Relaxed structures: I-42d AgAlS2(101) on Imma Zn2SnO4(010) [spinel (110)]

3 cells of AgAlS2(101) on 2 of Zn2SnO4(010), with [13-1] along [10-1]; the film is strained by +1.8% and +1.1% in the plane and −1.5% along its normal. The learned potential PET-MAD placed the film on the substrate, for up to three pairs of terminations. DFT then relaxed up to 6 Å on each side of the interface, with the rest of the substrate held and the rest of the film rigid, and the same atoms of each slab alone.

The interface (24 Ag, 24 Al, 128 O, 48 S, 32 Sn and 64 Zn atoms), relaxed in r2SCAN+rVV10:
320
Lattice="5.9844 8.6596 0 -5.9844 8.6596 0 0 0 57.6" pbc="T T F"
O -1.537 4.571 6.963
O 1.538 4.571 6.965
O -4.531 8.418 6.964
O -1.456 8.416 6.965
O 1.453 8.418 6.964
O 4.529 8.416 6.965
O -1.537 13.231 6.963
O 1.538 13.231 6.965
Zn -4.488 6.496 7.202
Zn -1.495 6.494 7.2
Zn 1.496 6.496 7.202
Zn -1.495 15.153 7.2
Zn 0.001 3.574 7.395
Zn -2.993 9.413 7.395
Zn 2.992 9.413 7.395
Zn 0.001 12.234 7.395
Sn 0 0.033 8.355
Sn 0 8.693 8.355
Sn -2.99 12.953 8.355
Sn 2.994 12.953 8.355
O -0.001 2.065 8.541
O -2.991 6.356 8.514
O 2.993 6.356 8.514
O 0.001 6.633 8.514
O -0.001 10.725 8.541
O -2.993 10.922 8.541
O 2.991 10.922 8.541
O 0.001 15.292 8.514
O -1.6 4.269 10.003
O 1.601 4.268 10.002
O -4.593 8.72 10.002
O -1.391 8.72 10.001
O 1.391 8.72 10.002
O 4.593 8.72 10.001
O -1.6 12.928 10.003
O 1.6 12.928 10.002
Zn -1.496 2.165 10.056
Zn 1.496 2.165 10.055
Zn 0 5.482 10.089
Zn -2.992 7.506 10.088
Zn 2.993 7.506 10.088
Zn -1.496 10.824 10.056
Zn 1.496 10.824 10.055
Zn 0 14.142 10.089
O -0.002 2.042 11.481
O -0.002 10.702 11.481
O -2.993 10.947 11.482
O 2.991 10.947 11.482
Sn 0 0 11.561
Sn -2.992 4.33 11.561
Sn 2.992 4.33 11.561
Sn 0 8.66 11.561
O -2.992 6.368 11.667
O 2.992 6.368 11.667
O 0 6.622 11.667
O 0 15.281 11.667
Zn 0 3.108 13.12
O -1.593 4.335 13.12
O 1.593 4.335 13.12
Zn -4.488 6.495 13.12
Zn -1.496 6.495 13.12
Zn 1.496 6.495 13.12
Zn 4.488 6.495 13.12
O -4.585 8.654 13.12
O -1.399 8.654 13.12
O 1.399 8.654 13.12
O 4.585 8.654 13.12
Zn -2.992 9.882 13.12
Zn 2.992 9.882 13.12
Zn 0 11.768 13.12
O -1.593 12.995 13.12
O 1.593 12.995 13.12
O -2.992 6.368 14.574
O 2.992 6.368 14.574
O 0 6.622 14.574
O 0 15.281 14.574
Sn 0 0 14.679
Sn -2.992 4.33 14.679
Sn 2.992 4.33 14.679
Sn 0 8.66 14.679
O 0 2.038 14.785
O 0 10.698 14.785
O -2.992 10.951 14.785
O 2.992 10.951 14.785
Zn -1.496 2.165 16.238
Zn 1.496 2.165 16.238
O -1.593 4.324 16.238
O 1.593 4.324 16.238
Zn 0 5.552 16.238
Zn -2.992 7.438 16.238
Zn 2.992 7.438 16.238
O -4.585 8.665 16.238
O -1.399 8.665 16.238
O 1.399 8.665 16.238
O 4.585 8.665 16.238
Zn -1.496 10.825 16.238
Zn 1.496 10.825 16.238
O -1.593 12.984 16.238
O 1.593 12.984 16.238
Zn 0 14.211 16.238
O 0 2.038 17.692
O 0 10.698 17.692
O -2.992 10.951 17.692
O 2.992 10.951 17.692
Sn 0 0 17.797
Sn -2.992 4.33 17.797
Sn 2.992 4.33 17.797
Sn 0 8.66 17.797
O -2.992 6.368 17.903
O 2.992 6.368 17.903
O 0 6.622 17.903
O 0 15.281 17.903
Zn 0 3.108 19.356
O -1.593 4.335 19.356
O 1.593 4.335 19.356
Zn -4.488 6.495 19.356
Zn -1.496 6.495 19.356
Zn 1.496 6.495 19.356
Zn 4.488 6.495 19.356
O -4.585 8.654 19.356
O -1.399 8.654 19.356
O 1.399 8.654 19.356
O 4.585 8.654 19.356
Zn -2.992 9.882 19.356
Zn 2.992 9.882 19.356
Zn 0 11.768 19.356
O -1.593 12.995 19.356
O 1.593 12.995 19.356
O -2.992 6.368 20.809
O 2.992 6.368 20.809
O 0 6.622 20.809
O 0 15.281 20.809
Sn 0 0 20.915
Sn -2.992 4.33 20.915
Sn 2.992 4.33 20.915
Sn 0 8.66 20.915
O 0 2.038 21.021
O 0 10.698 21.021
O -2.992 10.951 21.021
O 2.992 10.951 21.021
Zn -1.496 2.165 22.474
Zn 1.496 2.165 22.474
O -1.593 4.324 22.474
O 1.593 4.324 22.474
Zn 0 5.552 22.474
Zn -2.992 7.438 22.474
Zn 2.992 7.438 22.474
O -4.585 8.665 22.474
O -1.399 8.665 22.474
O 1.399 8.665 22.474
O 4.585 8.665 22.474
Zn -1.496 10.825 22.474
Zn 1.496 10.825 22.474
O -1.593 12.984 22.474
O 1.593 12.984 22.474
Zn 0 14.211 22.474
O 0 2.038 23.928
O 0 10.698 23.928
O -2.992 10.951 23.928
O 2.992 10.951 23.928
Sn 0 0 24.033
Sn -2.992 4.33 24.033
Sn 2.992 4.33 24.033
Sn 0 8.66 24.033
O -2.992 6.368 24.139
O 2.992 6.368 24.139
O 0 6.622 24.139
O 0 15.281 24.139
Zn 0.008 3.066 25.628
O -1.564 4.315 25.562
O 1.572 4.315 25.578
Zn -4.483 6.492 25.589
Zn -1.481 6.508 25.59
Zn 1.485 6.497 25.584
O -4.589 8.669 25.593
O -1.395 8.671 25.591
O 1.405 8.676 25.585
O 4.589 8.677 25.594
Zn -2.994 9.894 25.601
Zn 2.998 9.902 25.614
Zn -0.008 11.78 25.577
O -1.618 12.972 25.601
O 1.611 12.977 25.586
Zn -1.497 15.139 25.575
O -2.964 6.332 26.992
O 2.975 6.319 26.973
O -0.01 15.297 26.992
Sn 0.002 0.019 27.149
Sn -2.936 4.285 27.103
Sn 2.933 4.28 27.147
O 0.017 6.692 27.057
Sn 0.013 8.732 27.14
O 0 10.755 27.253
O -3.035 10.915 27.295
O 3.024 10.932 27.332
O -0.003 2.047 27.355
Zn 3.017 7.489 28.522
Zn -2.901 7.458 28.601
O 1.578 13.045 28.621
Zn -0.092 14.177 28.596
O 1.496 4.346 28.71
O -1.522 4.412 28.659
O -4.546 8.567 28.685
O 4.612 8.621 28.703
O -1.353 8.674 28.717
O 1.459 8.731 28.677
O -1.67 12.98 28.707
Zn 0.012 5.696 28.755
Zn -1.518 10.848 28.766
Zn 1.466 10.926 28.761
Zn 1.449 2.099 28.852
Zn 4.529 10.754 28.916
Sn -2.98 4.649 30.078
O 2.902 6.463 30.136
O -0.041 10.609 30.129
Sn 2.862 4.501 30.232
Sn 0.13 8.646 30.249
O -3.028 11.151 30.161
O 3.047 11.341 30.213
Sn 0.097 16.942 30.247
O -2.907 6.521 30.318
O -0.169 15.03 30.321
O 0.017 1.595 30.361
O 0.002 6.731 30.498
Ag -3.105 9.791 31.833
Ag 3.796 7.075 31.941
S -4.31 7.779 32.44
S 1.575 9.661 32.387
S 1.997 4.758 32.55
Ag 3.024 11.682 32.51
Ag -0.139 6.183 32.74
Ag 0.2 11.577 33.242
Ag 0 0.443 33.582
S -2.163 4.906 33.802
S -2.055 10.614 34.001
Al -3.915 6.413 34.156
S 3.917 7.798 34.163
Al 2.265 3.444 34.308
Al 2.002 8.971 34.437
S 0.292 13.719 34.661
S 0.309 2.426 34.921
S 0.155 7.755 34.909
Al -1.631 3.424 35.496
Al -1.587 9.05 35.564
Al -1.484 14.808 35.563
S 2.672 10.59 35.932
S 2.777 4.803 36.033
S -3.324 7.652 35.969
Ag -5.272 9.192 36.648
Ag 0.705 12.095 36.64
Ag 0.777 6.18 36.776
S -1.04 4.514 37.382
S 4.944 7.4 37.382
S -1.04 10.287 37.382
Ag -2.894 6.165 38.013
Ag 3.09 9.052 38.013
Ag -2.894 11.938 38.013
S 1.1 1.88 38.82
S 1.1 7.653 38.82
S 1.1 13.426 38.82
Al -0.612 3.308 39.238
Al -0.612 9.081 39.238
Al -0.612 14.854 39.238
S -2.463 7.922 39.835
S 3.521 10.809 39.835
S -2.463 13.695 39.835
Al 1.676 6.196 40.443
Al -4.309 9.082 40.443
Al 1.676 11.969 40.443
S -0.034 4.768 40.86
S -0.034 10.541 40.86
S -0.034 16.314 40.86
Ag -2.019 6.174 41.656
Ag 3.966 9.061 41.656
Ag -2.019 11.947 41.656
S 2.123 7.4 42.295
S -3.861 10.287 42.295
S 2.123 13.174 42.295
Ag 0.269 3.279 42.927
Ag 0.269 9.052 42.927
Ag 0.269 14.825 42.927
S -1.721 7.653 43.734
S 4.263 10.54 43.734
S -1.721 13.426 43.734
Al 2.552 6.194 44.152
Al -3.433 9.081 44.152
Al 2.551 11.967 44.152
S 0.7 5.035 44.749
S -5.284 7.922 44.749
S 0.7 10.809 44.749
Al -1.145 6.196 45.357
Al 4.839 9.082 45.357
Al -1.146 11.969 45.357
S -2.855 4.768 45.774
S 3.129 7.655 45.774
S -2.855 10.541 45.774
Ag 1.158 3.291 46.626
Ag 1.158 9.064 46.626
Ag 1.158 14.837 46.626
S -0.682 1.616 47.205
S -0.682 7.389 47.205
S -0.682 13.163 47.205
Ag 3.608 6.292 47.896
Ag -2.377 9.178 47.896
Ag 3.608 12.065 47.896
S 1.571 4.875 48.595
S -4.413 7.762 48.595
S 1.571 10.648 48.595
Al -0.241 0.457 49.116
Al -0.241 6.23 49.116
Al -0.241 12.003 49.116
Al 1.975 2.957 49.619
Al -4.009 5.843 49.619
Al 1.975 8.73 49.619
S -1.986 5.004 49.837
S 3.999 7.891 49.837
S -1.986 10.777 49.837
S 0.37 1.933 50.642
S 0.37 7.707 50.642
S 0.37 13.48 50.642

The strained slab of I-42d AgAlS2(101) alone (24 Ag, 24 Al and 48 S atoms), relaxed in r2SCAN+rVV10:
96
Lattice="5.9844 8.6596 0 -5.9844 8.6596 0 0 0 32" pbc="T T F"
S 1.599 4.22 6.795
S -4.386 7.107 6.795
S 1.599 9.993 6.795
Ag 2.985 6.069 7.209
Ag -3 8.956 7.21
Ag 2.985 11.842 7.209
Ag 0.257 5.92 8.054
Ag -5.728 8.806 8.054
Ag 0.256 11.693 8.054
S -2.046 4.894 8.531
S 3.938 7.78 8.531
S -2.046 10.667 8.531
Al 2.12 3.403 8.78
Al -3.864 6.29 8.78
Al 2.12 9.176 8.78
S 0.305 2.189 9.474
S 0.305 7.962 9.474
S 0.305 13.735 9.474
Al -1.552 3.326 10.109
Al -1.552 9.1 10.109
Al -1.552 14.872 10.109
S 2.743 4.766 10.514
S -3.241 7.653 10.514
S 2.743 10.539 10.514
Ag 0.772 6.21 11.282
Ag -5.212 9.096 11.282
Ag 0.772 11.983 11.282
S -1.043 4.518 11.951
S 4.942 7.405 11.951
S -1.043 10.291 11.951
Ag -2.897 6.17 12.583
Ag 3.088 9.056 12.583
Ag -2.897 11.943 12.583
S 1.097 1.884 13.39
S 1.097 7.657 13.39
S 1.097 13.431 13.39
Al -0.614 3.312 13.808
Al -0.614 9.085 13.808
Al -0.614 14.858 13.808
S -2.466 7.926 14.405
S 3.519 10.813 14.405
S -2.466 13.699 14.405
Al 1.673 6.2 15.013
Al -4.311 9.086 15.013
Al 1.673 11.973 15.013
S -0.037 4.772 15.43
S -0.037 10.546 15.43
S -0.037 16.319 15.43
Ag -2.021 6.179 16.226
Ag 3.963 9.065 16.226
Ag -2.021 11.952 16.226
S 2.121 7.405 16.865
S -3.864 10.291 16.865
S 2.121 13.178 16.865
Ag 0.267 3.283 17.496
Ag 0.267 9.056 17.496
Ag 0.267 14.829 17.496
S -1.724 7.657 18.303
S 4.261 10.544 18.303
S -1.724 13.431 18.303
Al 2.549 6.198 18.721
Al -3.435 9.085 18.721
Al 2.549 11.971 18.721
S 0.698 5.04 19.318
S -5.287 7.926 19.318
S 0.698 10.813 19.318
Al -1.148 6.2 19.927
Al 4.836 9.086 19.927
Al -1.148 11.973 19.927
S -2.858 4.773 20.343
S 3.127 7.659 20.343
S -2.858 10.546 20.343
Ag 1.156 3.295 21.195
Ag 1.156 9.068 21.195
Ag 1.156 14.841 21.195
S -0.685 1.621 21.774
S -0.685 7.394 21.774
S -0.685 13.167 21.774
Ag 3.605 6.296 22.466
Ag -2.379 9.182 22.466
Ag 3.605 12.069 22.466
S 1.568 4.879 23.165
S -4.416 7.766 23.165
S 1.569 10.652 23.165
Al -0.243 0.461 23.686
Al -0.243 6.234 23.686
Al -0.243 12.007 23.686
Al 1.972 2.961 24.189
Al -4.012 5.847 24.189
Al 1.973 8.734 24.189
S -1.988 5.008 24.407
S 3.996 7.895 24.407
S -1.988 10.781 24.407
S 0.367 1.938 25.212
S 0.367 7.711 25.212
S 0.367 13.484 25.212
